Relaxed structures: Sn5S7

Biaxial strain was applied to Sn5S7 in the (0001) plane. Positive strain is tensile. The atoms and the rest of the lattice relaxed, so that the only stress is the imposed one.

Sn5S7 (P-3m1), relaxed in LDA (SIESTA):
{"group": "P-3m1", "cell": {"a": 3.873, "c": 20.352}, "sites": [["S", "1b", 0, 0, 0.5], ["S", "2c", 0, 0, 0.2373], ["S", "2d", "1/3", "2/3", 0.6507], ["S", "2d", "1/3", "2/3", 0.9204], ["Sn", "1a", 0, 0, 0], ["Sn", "2d", "1/3", "2/3", 0.1693], ["Sn", "2d", "1/3", "2/3", 0.4166]]}

Sn5S7 (P-3m1), -1.6% biaxial strain in the (0001) plane, relaxed in r2SCAN+rVV10 (VASP):
{"group": "P-3m1", "cell": {"a": 3.809, "c": 21.836}, "sites": [["S", "1b", 0, 0, 0.5], ["S", "2c", 0, 0, 0.2266], ["S", "2d", "1/3", "2/3", 0.6424], ["S", "2d", "1/3", "2/3", 0.9247], ["Sn", "1a", 0, 0, 0], ["Sn", "2d", "1/3", "2/3", 0.1629], ["Sn", "2d", "1/3", "2/3", 0.4207]]}

Sn5S7 (P-3m1), -1.6% biaxial strain in the (0001) plane, relaxed in rev-vdW-DF2 (VASP):
{"group": "P-3m1", "cell": {"a": 3.84, "c": 21.682}, "sites": [["S", "1b", 0, 0, 0.5], ["S", "2c", 0, 0, 0.2303], ["S", "2d", "1/3", "2/3", 0.6453], ["S", "2d", "1/3", "2/3", 0.9233], ["Sn", "1a", 0, 0, 0], ["Sn", "2d", "1/3", "2/3", 0.1652], ["Sn", "2d", "1/3", "2/3", 0.4192]]}

Sn5S7 (P-3m1), -0.8% biaxial strain in the (0001) plane, relaxed in r2SCAN+rVV10 (VASP):
{"group": "P-3m1", "cell": {"a": 3.84, "c": 21.651}, "sites": [["S", "1b", 0, 0, 0.5], ["S", "2c", 0, 0, 0.2266], ["S", "2d", "1/3", "2/3", 0.6421], ["S", "2d", "1/3", "2/3", 0.9249], ["Sn", "1a", 0, 0, 0], ["Sn", "2d", "1/3", "2/3", 0.163], ["Sn", "2d", "1/3", "2/3", 0.4207]]}

Sn5S7 (P-3m1), -0.8% biaxial strain in the (0001) plane, relaxed in rev-vdW-DF2 (VASP):
{"group": "P-3m1", "cell": {"a": 3.871, "c": 21.497}, "sites": [["S", "1b", 0, 0, 0.5], ["S", "2c", 0, 0, 0.2303], ["S", "2d", "1/3", "2/3", 0.6452], ["S", "2d", "1/3", "2/3", 0.9235], ["Sn", "1a", 0, 0, 0], ["Sn", "2d", "1/3", "2/3", 0.1653], ["Sn", "2d", "1/3", "2/3", 0.4191]]}

Sn5S7 (P-3m1), +0.8% biaxial strain in the (0001) plane, relaxed in r2SCAN+rVV10 (VASP):
{"group": "P-3m1", "cell": {"a": 3.902, "c": 21.268}, "sites": [["S", "1b", 0, 0, 0.5], ["S", "2c", 0, 0, 0.2267], ["S", "2d", "1/3", "2/3", 0.6418], ["S", "2d", "1/3", "2/3", 0.9255], ["Sn", "1a", 0, 0, 0], ["Sn", "2d", "1/3", "2/3", 0.1633], ["Sn", "2d", "1/3", "2/3", 0.4206]]}

Sn5S7 (P-3m1), +0.8% biaxial strain in the (0001) plane, relaxed in rev-vdW-DF2 (VASP):
{"group": "P-3m1", "cell": {"a": 3.934, "c": 21.071}, "sites": [["S", "1b", 0, 0, 0.5], ["S", "2c", 0, 0, 0.2309], ["S", "2d", "1/3", "2/3", 0.6452], ["S", "2d", "1/3", "2/3", 0.9237], ["Sn", "1a", 0, 0, 0], ["Sn", "2d", "1/3", "2/3", 0.1661], ["Sn", "2d", "1/3", "2/3", 0.4188]]}

Sn5S7 (P-3m1), +1.6% biaxial strain in the (0001) plane, relaxed in r2SCAN+rVV10 (VASP):
{"group": "P-3m1", "cell": {"a": 3.933, "c": 21.051}, "sites": [["S", "1b", 0, 0, 0.5], ["S", "2c", 0, 0, 0.2267], ["S", "2d", "1/3", "2/3", 0.6415], ["S", "2d", "1/3", "2/3", 0.9265], ["Sn", "1a", 0, 0, 0], ["Sn", "2d", "1/3", "2/3", 0.1636], ["Sn", "2d", "1/3", "2/3", 0.4206]]}

Sn5S7 (P-3m1), +1.6% biaxial strain in the (0001) plane, relaxed in rev-vdW-DF2 (VASP):
{"group": "P-3m1", "cell": {"a": 3.965, "c": 20.823}, "sites": [["S", "1b", 0, 0, 0.5], ["S", "2c", 0, 0, 0.2313], ["S", "2d", "1/3", "2/3", 0.6452], ["S", "2d", "1/3", "2/3", 0.9241], ["Sn", "1a", 0, 0, 0], ["Sn", "2d", "1/3", "2/3", 0.1666], ["Sn", "2d", "1/3", "2/3", 0.4186]]}

Sn5S7 (P-3m1), +1.6% biaxial strain in the (0001) plane, relaxed in LDA (SIESTA):
{"group": "P-3m1", "cell": {"a": 3.935, "c": 19.867}, "sites": [["S", "1b", 0, 0, 0.5], ["S", "2c", 0, 0, 0.238], ["S", "2d", "1/3", "2/3", 0.6511], ["S", "2d", "1/3", "2/3", 0.9209], ["Sn", "1a", 0, 0, 0], ["Sn", "2d", "1/3", "2/3", 0.1702], ["Sn", "2d", "1/3", "2/3", 0.416]]}

Sn5S7 (P-3m1), +1.6% biaxial strain in the (0001) plane, other dimensions held, relaxed in r2SCAN+rVV10 (VASP):
{"group": "P-3m1", "cell": {"a": 3.933, "c": 21.463}, "sites": [["S", "1b", 0, 0, 0.5], ["S", "2c", 0, 0, 0.2237], ["S", "2d", "1/3", "2/3", 0.6396], ["S", "2d", "1/3", "2/3", 0.9277], ["Sn", "1a", 0, 0, 0], ["Sn", "2d", "1/3", "2/3", 0.1616], ["Sn", "2d", "1/3", "2/3", 0.4217]]}

Sn5S7 (P-3m1), +1.6% biaxial strain in the (0001) plane, other dimensions held, relaxed in rev-vdW-DF2 (VASP):
{"group": "P-3m1", "cell": {"a": 3.965, "c": 21.293}, "sites": [["S", "1b", 0, 0, 0.5], ["S", "2c", 0, 0, 0.228], ["S", "2d", "1/3", "2/3", 0.6429], ["S", "2d", "1/3", "2/3", 0.9254], ["Sn", "1a", 0, 0, 0], ["Sn", "2d", "1/3", "2/3", 0.1644], ["Sn", "2d", "1/3", "2/3", 0.4199]]}
